Relaxed structures: Zn0.375Cd0.625Se/Hg0.125Zn0.5625Cd0.1875Mg0.125S0.125Se0.875 on InP(001)

Each layer is strained to the substrate's lattice, and an alloy is one quasirandom cell.

Bulk Hg0.125Zn0.5625Cd0.1875Mg0.125S0.125Se0.875, strained in its (001) plane (3 Cd, 2 Hg, 2 Mg, 2 S, 14 Se and 9 Zn atoms), relaxed in r2SCAN+rVV10:
32
Lattice="8.3226 0 0 0 8.3226 0 0 0 11.3507" pbc="T T T"
Cd 4.236 4.129 0.684
Hg 8.251 4.12 0.683
Cd 4.269 0.026 0.758
Zn 8.186 0.03 0.77
Se 1.962 8.27 2.051
Se 2.105 4.223 2.199
S 6.347 0.023 2.263
Se 6.223 4.145 2.4
Zn 6.219 1.977 3.62
Mg 2.061 6.299 3.65
Zn 6.274 6.345 3.589
Hg 2.114 2.033 3.681
S 4.327 1.994 5.011
Se 4.243 6.33 4.994
Se 8.183 2.07 5.079
Se 8.25 6.251 5.068
Zn 4.238 0.072 6.34
Mg 4.222 4.09 6.325
Zn 8.286 0.008 6.404
Zn 8.256 4.15 6.403
Se 2.105 0.111 7.622
Se 2.021 4.049 7.699
Se 6.244 0.006 7.775
Se 6.295 4.161 7.856
Zn 2.044 2.044 9.134
Zn 6.269 2.054 9.149
Cd 2.037 6.274 9.14
Zn 6.263 6.272 9.136
Se 4.162 2.058 10.429
Se 8.304 1.934 10.54
Se 4.274 6.259 10.522
Se 8.185 6.385 10.637

A superlattice of the two layers (20 Cd, 4 Hg, 3 Mg, 4 S, 44 Se and 21 Zn atoms), relaxed in r2SCAN:
96
Lattice="8.3226 0 0 0 8.3226 0 0 0 35.0679" pbc="T T T"
Cd 4.237 4.083 0.723
Zn 8.29 0.044 0.867
Cd 4.211 0.081 0.851
Cd 8.28 4.153 0.856
Se 1.979 0.125 2.263
Se 2.13 4.036 2.339
Se 6.363 0.116 2.36
Se 6.215 4.052 2.463
Cd 2.06 6.264 3.738
Zn 2.049 2.055 3.792
Cd 6.277 6.278 3.847
Zn 6.285 2.051 3.858
Se 4.151 1.954 5.13
Se 0.024 2.087 5.248
Se 4.137 6.342 5.329
Se 0.04 6.239 5.42
Zn 0.021 0.038 6.668
Zn 4.157 0.038 6.672
Zn 0.022 4.127 6.679
Cd 4.165 4.091 6.689
Se 2.087 0.019 8.012
Se 6.25 0.017 7.992
Se 1.968 4.162 8.142
Se 6.375 4.161 8.125
Cd 2.038 2.044 9.675
Cd 6.287 2.043 9.668
Cd 2.038 6.298 9.685
Cd 6.285 6.297 9.678
Se 4.16 2.101 11.194
Se 4.16 6.212 11.246
Se 0.003 1.958 11.318
Se 0 6.366 11.373
Zn 0.005 0.032 12.812
Cd 4.138 0.02 12.785
Cd 0.013 4.134 12.787
Cd 4.123 4.124 12.869
Se 6.339 0.109 14.236
Se 1.964 0.088 14.283
Se 6.26 4.039 14.398
Se 2.034 4.054 14.473
Cd 6.283 6.286 15.743
Zn 2.021 2.001 15.824
Zn 6.267 2.021 15.776
Cd 1.992 6.299 15.869
Se 4.169 2.003 17.08
Se 8.274 1.908 17.226
Se 4.183 6.267 17.288
Se 8.245 6.368 17.471
Cd 4.22 4.074 18.702
Hg 8.249 4.047 18.778
Cd 4.256 0.04 18.852
Zn 8.188 0.048 18.868
Se 1.958 8.315 20.15
S 6.339 0.033 20.342
Se 2.117 4.207 20.26
Se 6.193 4.134 20.449
Zn 6.269 6.339 21.648
Zn 6.214 1.987 21.696
Mg 2.057 6.299 21.677
Hg 2.12 2.062 21.793
Se 4.23 6.326 23.035
S 4.335 1.999 23.094
Se 8.255 6.25 23.107
Se 8.175 2.078 23.152
Zn 8.285 0 24.449
Zn 4.234 0.057 24.388
Mg 4.224 4.101 24.372
Zn 8.26 4.164 24.457
Se 2.106 0.109 25.67
Se 2.029 4.056 25.74
Se 6.24 0.002 25.818
Se 6.292 4.166 25.894
Zn 2.052 2.05 27.168
Zn 6.261 2.057 27.181
Cd 2.05 6.273 27.188
Zn 6.26 6.271 27.173
Se 4.164 2.085 28.48
Se 8.306 1.933 28.562
Se 4.282 6.243 28.569
Se 8.187 6.39 28.658
Hg 8.254 4.121 30.034
Cd 4.273 0.029 30.121
Zn 8.19 0.03 30.141
Cd 4.256 4.138 30.126
Se 1.965 8.248 31.408
S 6.349 0.034 31.627
Se 2.086 4.243 31.585
Se 6.275 4.167 31.805
Hg 2.101 2.026 33.006
Zn 6.244 1.98 32.995
Mg 2.035 6.31 33.039
Zn 6.297 6.38 32.978
S 4.317 2.034 34.305
Se 4.241 6.293 34.335
Se 8.204 1.973 34.458
Se 8.251 6.38 34.492
